Relaxed structures from a DFT study of Ti on Si's site at the 90° Shockley partial in Si (Fd-3m)

They can include metastable forms and reference structures, such as a clean host or a free molecule. Learned potentials proposed many of the starting structures, and made any amorphous part.

The defect in the dipole's cell (Si575Ti, charge -1, net moment 1 μB), relaxed in r2SCAN:
576
Lattice="18.8602 -18.9094 0.0129 21.0645 18.9094 -0.0214 0 0 15.3992" pbc="T T T"
Si 19.63 -16.151 0.014
Si 21.819 -15.348 0.017
Si 15.048 -13.024 0.009
Si 21.734 -12.99 0.013
Si 17.272 -12.218 0.014
Si 23.919 -12.158 0.013
Si 10.543 -9.876 0.017
Si 17.256 -9.85 0.012
Si 23.902 -9.815 0.01
Si 19.483 -9.058 0.012
Si 19.524 -6.697 0.013
Si 26.142 -6.689 0.004
Si 8.259 -5.884 0.009
Si 15.072 -5.902 0.007
Si 21.754 -5.902 0.011
Si 28.355 -5.923 0.026
Si 28.421 -3.578 0.043
Si 15.174 -3.535 0.007
Si 21.87 -3.544 0.013
Si 3.677 -2.755 0.016
Si 17.45 -2.762 0.008
Si 24.106 -2.746 0.005
Si 17.748 -0.413 0.017
Si 24.406 -0.397 -0.001
Si 1.076 0.395 0.021
Si 19.989 0.393 0.003
Si 20.261 2.743 0.012
Si 26.988 2.709 0.005
Si 33.958 2.652 -0.008
Si 7.335 2.791 0.002
Si 13.742 2.89 0.018
Si 29.295 3.448 0.035
Si 22.509 3.541 0.015
Si 36.175 3.514 -0.007
Si 15.952 3.597 0.009
Si 29.337 5.837 0.039
Si 16.015 5.932 0.008
Si 22.617 5.9 0.009
Si 31.592 6.628 0.001
Si 18.226 6.702 0.004
Si 24.86 6.68 0.014
Si 18.25 9.048 0.001
Si 24.891 9.047 0.005
Si 13.85 9.82 0.019
Si 20.456 9.846 -0.003
Si 27.126 9.832 0.014
Si 13.828 12.152 0.044
Si 20.422 12.201 -0.009
Si 27.102 12.207 0
Si 22.63 12.995 -0.008
Si 22.535 15.353 -0.013
Si 30.605 -2.749 0.065
Si 3.342 -0.397 0.077
Si 7.626 0.428 0.071
Si 13.349 0.607 0.266
Si 31.286 -0.556 0.86
Si 11.134 0.614 1.258
Si 11.723 -3.427 1.807
Si 33.456 -0.632 1.75
Si 10.574 2.865 1.761
Si 16.302 -16.156 1.927
Si 18.505 -15.352 1.937
Si 18.412 -12.995 1.935
Si 25.021 -12.957 1.923
Si 13.885 -12.268 1.935
Si 20.621 -12.201 1.936
Si 13.889 -9.873 1.929
Si 20.596 -9.845 1.934
Si 27.189 -9.815 1.907
Si 16.129 -9.07 1.939
Si 29.408 -9.092 1.925
Si 9.429 -9.043 1.943
Si 22.805 -9.042 1.936
Si 29.411 -6.772 1.932
Si 16.169 -6.692 1.942
Si 22.84 -6.691 1.936
Si 9.435 -6.638 1.93
Si 18.417 -5.912 1.94
Si 25.056 -5.906 1.929
Si 11.688 -5.827 1.87
Si 25.152 -3.554 1.934
Si 4.833 -3.532 1.945
Si 18.527 -3.548 1.944
Si 33.783 -2.932 1.927
Si 20.78 -2.755 1.937
Si 14.062 -2.706 1.911
Si 21.031 -0.401 1.94
Si 27.607 -0.421 1.923
Si 23.288 0.397 1.912
Si 37.677 0.392 1.873
Si 16.968 2.746 1.938
Si 23.607 2.745 1.94
Si 4.069 2.762 1.932
Si 32.712 3.36 1.922
Si 19.193 3.539 1.938
Si 25.895 3.505 1.943
Si 6.221 3.609 1.905
Si 12.709 3.726 1.923
Si 32.709 5.781 1.92
Si 19.298 5.894 1.93
Si 25.977 5.879 1.938
Si 12.732 6.033 1.929
Si 14.949 6.73 1.932
Si 21.52 6.694 1.932
Si 8.339 6.771 1.862
Si 28.259 9.041 1.943
Si 14.955 9.057 1.936
Si 21.556 9.054 1.925
Si 17.155 9.838 1.925
Si 23.779 9.848 1.927
Si 17.121 12.179 1.917
Si 23.755 12.212 1.921
Si 19.31 12.987 1.915
Si 25.978 13.012 1.924
Si 19.212 15.339 1.901
Si 21.395 16.144 1.907
Si 21.059 18.501 1.905
Si 31.592 -5.972 1.987
Si 31.574 -3.629 2.019
Si 27.368 -2.779 1.96
Si 7.057 -2.705 1.955
Si 14.532 -0.377 2.012
Si 4.473 0.416 1.998
Si 16.753 0.392 1.965
Si 30.357 2.64 2.021
Si 28.237 6.648 1.969
Si 6.787 -0.339 2.106
Si 29.804 0.33 2.384
Si 11.235 -0.344 3.466
Si 34.341 0.347 3.712
Si 9.463 3.683 3.696
Si 26.089 -9.068 3.84
Si 12.775 -9.037 3.846
Si 12.794 -6.636 3.825
Si 10.662 -2.65 3.755
Si 36.618 -0.417 3.793
Si 1.084 0.402 3.833
Si 26.525 0.365 3.825
Si 33.986 2.703 3.822
Si 13.683 2.778 3.829
Si 36.206 3.53 3.83
Si 9.447 6.008 3.764
Si 18.241 9.028 3.845
Si 20.446 9.835 3.848
Si 20.416 12.191 3.84
Si 27.143 12.262 3.847
Si 22.62 12.987 3.842
Si 22.52 15.344 3.833
Si 18.12 16.139 3.832
Si 19.634 -16.148 3.863
Si 21.821 -15.344 3.868
Si 15.061 -13.014 3.855
Si 21.727 -12.993 3.861
Si 17.284 -12.216 3.86
Si 23.92 -12.194 3.858
Si 10.545 -9.875 3.862
Si 17.262 -9.851 3.859
Si 23.89 -9.851 3.857
Si 19.487 -9.062 3.86
Si 19.526 -6.702 3.86
Si 26.098 -6.74 3.853
Si 28.313 -6.035 3.852
Si 15.057 -5.875 3.866
Si 21.751 -5.905 3.86
Si 8.323 -5.802 3.864
Si 28.337 -3.727 3.864
Si 34.838 -3.639 3.877
Si 15.134 -3.498 3.873
Si 21.859 -3.55 3.86
Si 8.311 -3.387 3.854
Si 3.654 -2.761 3.858
Si 24.085 -2.758 3.857
Si 17.429 -2.748 3.872
Si 3.321 -0.403 3.862
Si 17.719 -0.398 3.934
Si 24.302 -0.402 3.852
Si 13.434 0.421 3.906
Si 19.985 0.393 3.895
Si 20.266 2.745 3.865
Si 26.981 2.701 3.892
Si 7.288 2.893 3.857
Si 15.902 3.541 3.857
Si 22.513 3.543 3.861
Si 29.347 5.828 3.915
Si 15.995 5.89 3.852
Si 22.623 5.907 3.856
Si 31.603 6.629 3.852
Si 18.209 6.678 3.852
Si 24.867 6.693 3.856
Si 11.641 6.77 3.851
Si 11.64 9.089 3.855
Si 24.906 9.067 3.851
Si 13.855 9.82 3.859
Si 27.144 9.873 3.857
Si 13.841 12.148 3.874
Si 16.031 12.934 3.858
Si 30.471 -2.856 3.985
Si 29.317 3.43 3.972
Si 7.697 0.603 4.123
Si 29.879 -0.624 4.564
Si 9.902 0.606 5.124
Si 27.69 -0.612 5.588
Si 10.44 2.85 5.628
Si 11.714 -3.437 5.741
Si 33.453 -0.437 5.699
Si 37.721 0.397 5.716
Si 8.352 6.747 5.715
Si 21.115 18.51 5.748
Si 16.295 -16.156 5.785
Si 18.501 -15.358 5.791
Si 18.408 -12.999 5.79
Si 25.017 -12.945 5.797
Si 13.938 -12.21 5.782
Si 20.617 -12.209 5.789
Si 20.587 -9.854 5.788
Si 13.915 -9.834 5.771
Si 27.194 -9.829 5.76
Si 16.151 -9.051 5.783
Si 22.795 -9.061 5.782
Si 29.4 -9.068 5.791
Si 9.428 -9.048 5.788
Si 16.185 -6.684 5.781
Si 22.821 -6.715 5.787
Si 29.402 -6.746 5.796
Si 9.435 -6.646 5.785
Si 31.611 -6.014 5.815
Si 18.431 -5.908 5.786
Si 25.031 -5.944 5.78
Si 11.683 -5.834 5.764
Si 31.59 -3.692 5.842
Si 25.095 -3.609 5.787
Si 4.814 -3.543 5.778
Si 18.542 -3.549 5.787
Si 27.304 -2.901 5.776
Si 20.793 -2.753 5.789
Si 33.717 -2.806 5.765
Si 7.026 -2.706 5.77
Si 14.024 -2.7 5.822
Si 21.071 -0.403 5.806
Si 4.303 0.407 5.821
Si 23.309 0.403 5.798
Si 16.952 2.742 5.789
Si 4.068 2.772 5.782
Si 23.597 2.754 5.792
Si 19.185 3.532 5.786
Si 25.87 3.529 5.793
Si 32.859 3.505 5.783
Si 6.226 3.629 5.801
Si 12.654 3.579 5.756
Si 12.7 5.925 5.762
Si 19.293 5.891 5.78
Si 25.968 5.897 5.786
Si 32.782 5.879 5.773
Si 14.916 6.68 5.772
Si 21.518 6.688 5.78
Si 28.222 6.675 5.805
Si 14.943 9.016 5.772
Si 21.553 9.049 5.774
Si 28.253 9.059 5.785
Si 17.15 9.799 5.772
Si 23.776 9.84 5.775
Si 17.133 12.138 5.765
Si 23.748 12.204 5.767
Si 19.313 12.981 5.764
Si 25.967 13.005 5.767
Si 19.23 15.338 5.755
Si 21.412 16.146 5.762
Si 6.516 -0.373 5.882
Si 16.595 0.4 5.86
Si 30.634 2.685 5.874
Si 14.27 -0.338 5.954
Si 31.275 0.378 6.104
Si 9.809 -0.374 7.31
Si 10.41 -2.682 7.597
Si 26.773 0.337 7.599
Si 34.516 0.358 7.614
Si 9.458 3.674 7.588
Si 9.437 5.997 7.642
Si 19.629 -16.151 7.722
Si 21.818 -15.349 7.721
Si 15.066 -13.003 7.715
Si 21.732 -12.992 7.716
Si 17.287 -12.207 7.718
Si 23.917 -12.162 7.714
Si 10.548 -9.866 7.716
Si 17.262 -9.84 7.715
Si 23.898 -9.82 7.711
Si 12.785 -9.055 7.698
Si 19.488 -9.054 7.715
Si 26.106 -9.039 7.687
Si 12.818 -6.669 7.676
Si 19.526 -6.693 7.716
Si 26.134 -6.699 7.703
Si 8.259 -5.881 7.708
Si 15.075 -5.899 7.709
Si 21.755 -5.901 7.715
Si 28.348 -5.938 7.721
Si 28.399 -3.594 7.727
Si 34.831 -3.646 7.659
Si 8.185 -3.508 7.698
Si 15.177 -3.532 7.709
Si 21.866 -3.541 7.72
Si 3.678 -2.754 7.72
Si 17.454 -2.759 7.714
Si 24.102 -2.75 7.714
Si 17.756 -0.411 7.728
Si 24.458 -0.405 7.671
Si 36.726 -0.416 7.66
Si 1.073 0.396 7.742
Si 20.002 0.391 7.722
Si 20.261 2.743 7.714
Si 27.021 2.701 7.68
Si 34.009 2.696 7.714
Si 7.332 2.791 7.702
Si 13.74 2.889 7.718
Si 29.33 3.444 7.731
Si 22.507 3.541 7.716
Si 36.217 3.54 7.705
Si 15.949 3.599 7.709
Si 29.355 5.841 7.711
Si 16.013 5.934 7.705
Si 22.614 5.901 7.709
Si 31.608 6.642 7.698
Si 11.641 6.738 7.682
Si 18.225 6.7 7.705
Si 24.857 6.681 7.711
Si 18.25 9.044 7.702
Si 24.889 9.049 7.703
Si 11.642 9.061 7.689
Si 13.861 9.787 7.697
Si 20.455 9.846 7.698
Si 27.12 9.845 7.706
Si 13.852 12.108 7.705
Si 20.423 12.202 7.694
Si 27.098 12.216 7.696
Si 16.033 12.926 7.674
Si 22.63 12.997 7.695
Si 22.536 15.355 7.692
Si 18.12 16.129 7.673
Si 30.618 -2.882 7.802
Si 3.341 -0.396 7.787
Si 7.623 0.428 7.771
Si 13.347 0.607 7.967
Si 31.186 -0.633 8.231
Si 11.131 0.613 8.957
Si 33.332 -0.628 9.368
Si 11.722 -3.426 9.507
Si 10.573 2.864 9.461
Si 16.302 -16.159 9.65
Si 18.506 -15.353 9.648
Si 18.413 -12.995 9.642
Si 25.02 -12.959 9.625
Si 13.89 -12.261 9.639
Si 20.622 -12.2 9.64
Si 13.892 -9.867 9.631
Si 20.598 -9.843 9.637
Si 27.186 -9.821 9.609
Si 16.132 -9.066 9.642
Si 29.401 -9.096 9.628
Si 9.43 -9.04 9.641
Si 22.808 -9.039 9.638
Si 29.404 -6.775 9.635
Si 16.173 -6.689 9.645
Si 22.846 -6.688 9.638
Si 9.436 -6.636 9.629
Si 18.422 -5.908 9.644
Si 25.063 -5.901 9.631
Si 11.689 -5.825 9.57
Si 4.832 -3.532 9.648
Si 18.534 -3.544 9.65
Si 25.165 -3.548 9.639
Si 33.776 -2.919 9.598
Si 20.79 -2.751 9.646
Si 14.062 -2.704 9.612
Si 21.086 -0.401 9.645
Si 27.649 -0.426 9.636
Si 23.373 0.388 9.621
Si 37.669 0.387 9.635
Si 23.622 2.742 9.629
Si 4.069 2.761 9.635
Si 16.966 2.751 9.639
Si 32.728 3.377 9.632
Si 19.193 3.54 9.639
Si 25.907 3.495 9.626
Si 6.22 3.608 9.607
Si 12.707 3.726 9.623
Si 32.716 5.794 9.621
Si 19.297 5.894 9.631
Si 25.983 5.874 9.625
Si 12.732 6.033 9.63
Si 14.949 6.729 9.632
Si 21.52 6.695 9.632
Si 28.235 6.662 9.638
Si 8.337 6.766 9.564
Si 14.956 9.054 9.636
Si 21.555 9.055 9.626
Si 28.258 9.051 9.625
Si 17.155 9.835 9.623
Si 23.779 9.847 9.627
Si 17.121 12.176 9.618
Si 23.754 12.212 9.622
Si 19.309 12.985 9.618
Si 25.977 13.012 9.625
Si 19.21 15.336 9.61
Si 21.393 16.143 9.614
Si 21.055 18.5 9.635
Si 31.625 -6.1 9.661
Si 31.642 -3.804 9.667
Si 27.388 -2.778 9.658
Si 7.057 -2.705 9.656
Si 14.532 -0.376 9.713
Si 4.475 0.415 9.704
Si 16.75 0.397 9.668
Si 30.378 2.668 9.71
Si 6.789 -0.339 9.808
Si 29.871 0.343 9.828
Si 11.233 -0.344 11.165
Si 9.464 3.682 11.396
Si 12.774 -9.036 11.547
Si 26.101 -9.049 11.542
Si 12.794 -6.635 11.526
Si 10.661 -2.651 11.455
Si 36.499 -0.431 11.505
Si 34.137 0.262 11.472
Si 1.091 0.402 11.547
Si 33.935 2.651 11.546
Si 13.683 2.779 11.529
Si 36.165 3.501 11.54
Si 9.446 6.006 11.465
Si 24.873 6.686 11.549
Si 18.238 9.03 11.547
Si 24.908 9.062 11.546
Si 20.412 12.191 11.544
Si 27.145 12.255 11.546
Si 16.023 12.938 11.55
Si 22.619 12.985 11.544
Si 22.517 15.341 11.537
Si 18.103 16.14 11.531
Si 19.637 -16.147 11.57
Si 21.824 -15.34 11.571
Si 15.042 -13.036 11.562
Si 21.732 -12.988 11.564
Si 17.27 -12.227 11.564
Si 23.925 -12.186 11.559
Si 10.546 -9.875 11.562
Si 17.258 -9.859 11.562
Si 23.9 -9.838 11.559
Si 19.486 -9.063 11.561
Si 19.532 -6.701 11.562
Si 26.123 -6.714 11.555
Si 28.337 -5.982 11.559
Si 15.057 -5.874 11.566
Si 21.76 -5.899 11.563
Si 8.323 -5.804 11.564
Si 28.396 -3.654 11.573
Si 34.82 -3.634 11.565
Si 15.134 -3.497 11.573
Si 21.881 -3.542 11.565
Si 8.311 -3.389 11.554
Si 30.615 -2.968 11.579
Si 3.652 -2.765 11.562
Si 17.429 -2.747 11.572
Si 24.116 -2.744 11.567
Si 3.325 -0.406 11.57
Si 17.729 -0.397 11.628
Si 24.411 -0.394 11.578
Si 13.431 0.422 11.604
Si 20.001 0.392 11.585
Si 26.677 0.362 11.61
Si 20.273 2.744 11.561
Si 26.986 2.718 11.583
Si 7.29 2.892 11.557
Si 15.9 3.547 11.56
Si 22.523 3.539 11.554
Si 29.28 3.492 11.632
Si 15.992 5.898 11.558
Si 22.627 5.903 11.552
Si 29.333 5.865 11.579
Si 31.598 6.631 11.552
Si 18.208 6.681 11.553
Si 11.639 6.769 11.551
Si 11.638 9.088 11.557
Si 13.859 9.803 11.57
Si 20.445 9.835 11.55
Si 27.148 9.864 11.553
Si 13.845 12.122 11.594
Si 30.554 -0.664 11.82
Si 7.702 0.602 11.824
Si 9.905 0.606 12.825
Si 10.441 2.85 13.329
Si 11.712 -3.438 13.44
Si 33.033 -0.531 13.427
Si 37.673 0.381 13.397
Si 8.352 6.747 13.414
Si 21.085 18.506 13.44
Si 16.279 -16.169 13.483
Si 18.488 -15.363 13.49
Si 18.404 -13.003 13.49
Si 25.019 -12.944 13.497
Si 13.906 -12.236 13.483
Si 20.616 -12.206 13.489
Si 13.902 -9.852 13.47
Si 20.593 -9.848 13.488
Si 27.193 -9.829 13.461
Si 9.427 -9.051 13.489
Si 16.14 -9.062 13.483
Si 29.396 -9.066 13.49
Si 22.804 -9.046 13.482
Si 16.181 -6.691 13.48
Si 22.844 -6.694 13.487
Si 29.397 -6.745 13.5
Si 9.434 -6.649 13.485
Si 31.601 -6.019 13.53
Si 18.428 -5.912 13.483
Si 25.06 -5.906 13.481
Si 11.682 -5.836 13.464
Si 18.542 -3.552 13.483
Si 25.17 -3.561 13.487
Si 4.817 -3.55 13.478
Si 20.795 -2.753 13.485
Si 27.391 -2.796 13.498
Si 33.718 -2.809 13.464
Si 7.027 -2.709 13.47
Si 14.022 -2.7 13.521
Si 27.897 -0.503 13.451
Si 21.081 -0.403 13.496
Si 4.314 0.408 13.519
Si 23.322 0.401 13.487
Si 16.954 2.743 13.487
Si 30.483 2.684 13.511
Si 4.072 2.772 13.482
Si 23.601 2.753 13.489
Si 32.762 3.443 13.483
Si 19.189 3.533 13.482
Si 25.87 3.531 13.493
Si 6.229 3.63 13.5
Si 12.655 3.58 13.456
Si 32.746 5.832 13.475
Si 12.7 5.925 13.462
Si 19.295 5.892 13.478
Si 25.968 5.896 13.485
Si 14.914 6.687 13.483
Si 21.522 6.686 13.477
Si 28.224 6.666 13.507
Si 14.938 9.026 13.494
Si 21.555 9.046 13.473
Si 28.254 9.05 13.486
Si 17.146 9.806 13.472
Si 23.78 9.834 13.473
Si 17.122 12.146 13.464
Si 23.75 12.199 13.466
Si 19.305 12.983 13.466
Si 25.97 12.996 13.468
Si 19.212 15.339 13.457
Si 21.398 16.144 13.461
Si 31.603 -3.703 13.555
Si 6.523 -0.374 13.582
Si 14.268 -0.338 13.65
Si 16.593 0.401 13.551
Ti 30.438 0.179 14.038
Si 9.812 -0.375 15.011
Si 34.381 0.301 15.22
Si 10.41 -2.683 15.297
Si 36.642 -0.416 15.324
Si 26.692 0.353 15.323
Si 9.46 3.675 15.288
Si 9.438 5.998 15.341
Si 12.779 -9.062 15.397
Si 26.109 -9.031 15.386
Si 12.815 -6.674 15.375
Si 34.816 -3.65 15.365
Si 8.186 -3.51 15.397
Si 11.643 6.739 15.381
Si 11.642 9.062 15.387
Si 16.024 12.929 15.379
Si 18.101 16.136 15.376
